Relaxed surfaces of LaSnO (P4/nmm)

Miller indices refer to the conventional cell with roughly a = 4.1 Å, c = 8.4 Å. A slab's termination, or an adsorbate's site, needn't be the most stable one. Unless it was free, the lattice is the bulk crystal's, which may come from another functional.

A (102) slab with H added as an adsorbate (HLa12O12Sn12), relaxed in RPBE with the first 20 atoms held:
37
Lattice="8.3142 0 0 0 11.885 0 0 0 23.0664" pbc="T T F"
O 3.118 11.071 6.668
O 7.275 11.071 6.668
La 3.118 8.834 7.272
La 7.275 8.834 7.272
La 1.039 0.074 7.422
La 5.196 0.074 7.422
Sn 3.118 3.101 7.448
Sn 7.275 3.101 7.448
Sn 1.039 5.224 7.376
Sn 5.196 5.224 7.376
O 1.039 9.61 7.981
O 5.196 9.61 7.981
O 3.118 8.25 9.541
O 7.275 8.25 9.541
Sn 1.039 2.735 9.959
Sn 5.196 2.735 9.959
La 3.118 5.939 10.187
La 7.275 5.939 10.187
La 1.039 9.106 10.379
La 5.196 9.106 10.379
Sn 3.118 0.347 10.614
Sn 7.277 0.178 10.847
O 1.033 6.805 11.106
O 5.203 6.805 11.106
H 3.116 8.855 12.016
O 3.118 5.382 12.58
O 7.275 5.365 12.586
La 3.118 3.027 13.141
La 7.275 3.033 13.145
Sn 1.177 11.83 13.135
Sn 5.061 11.831 13.133
Sn 7.276 9.784 13.244
La 1.042 6.143 13.325
La 5.193 6.143 13.325
Sn 3.121 9.514 13.769
O 1.035 3.89 13.898
O 5.201 3.89 13.898

A (102) slab with H added as an adsorbate (HLa12O12Sn12), relaxed in RPBE with the first 20 atoms held:
37
Lattice="8.3142 0 0 0 11.885 0 0 0 23.0664" pbc="T T F"
O 3.118 11.071 6.668
O 7.275 11.071 6.668
La 3.118 8.834 7.272
La 7.275 8.834 7.272
La 1.039 0.074 7.422
La 5.196 0.074 7.422
Sn 3.118 3.101 7.448
Sn 7.275 3.101 7.448
Sn 1.039 5.224 7.376
Sn 5.196 5.224 7.376
O 1.039 9.61 7.981
O 5.196 9.61 7.981
O 3.118 8.25 9.541
O 7.275 8.25 9.541
Sn 1.039 2.735 9.959
Sn 5.196 2.735 9.959
La 3.118 5.939 10.187
La 7.275 5.939 10.187
La 1.039 9.106 10.379
La 5.196 9.106 10.379
Sn 3.123 0.225 10.749
Sn 7.27 0.185 10.773
O 1.05 6.845 11.106
O 5.186 6.845 11.106
O 3.118 5.275 12.443
O 7.275 5.418 12.618
Sn 3.122 9.987 13.103
Sn 1.003 0.15 13.211
Sn 5.232 0.154 13.216
La 3.118 3.049 13.224
La 7.274 3.154 13.182
Sn 7.271 9.91 13.168
La 1.152 6.177 13.389
La 5.083 6.177 13.389
O 1.059 3.934 13.933
O 5.176 3.935 13.934
H 3.117 6.714 14.745

A (102) slab with H added as an adsorbate (HLa12O12Sn12), relaxed in RPBE with the first 20 atoms held:
37
Lattice="8.3142 0 0 0 11.885 0 0 0 23.0664" pbc="T T F"
O 3.118 11.071 6.668
O 7.275 11.071 6.668
La 3.118 8.834 7.272
La 7.275 8.834 7.272
La 1.039 0.074 7.422
La 5.196 0.074 7.422
Sn 3.118 3.101 7.448
Sn 7.275 3.101 7.448
Sn 1.039 5.224 7.376
Sn 5.196 5.224 7.376
O 1.039 9.61 7.981
O 5.196 9.61 7.981
O 3.118 8.25 9.541
O 7.275 8.25 9.541
Sn 1.039 2.735 9.959
Sn 5.196 2.735 9.959
La 3.118 5.939 10.187
La 7.275 5.939 10.187
La 1.039 9.106 10.379
La 5.196 9.106 10.379
Sn 3.118 0.402 10.56
Sn 7.275 0.149 10.869
O 1.033 6.802 11.095
O 5.202 6.802 11.095
O 3.118 5.368 12.572
O 7.275 5.369 12.579
La 3.118 3.019 13.121
La 7.275 3.032 13.145
Sn 1.169 11.846 13.124
Sn 5.067 11.846 13.124
La 1.043 6.145 13.306
La 5.192 6.145 13.306
Sn 3.118 9.498 13.321
Sn 7.275 9.802 13.258
O 1.033 3.889 13.892
O 5.203 3.889 13.892
H 3.118 9.295 15.098
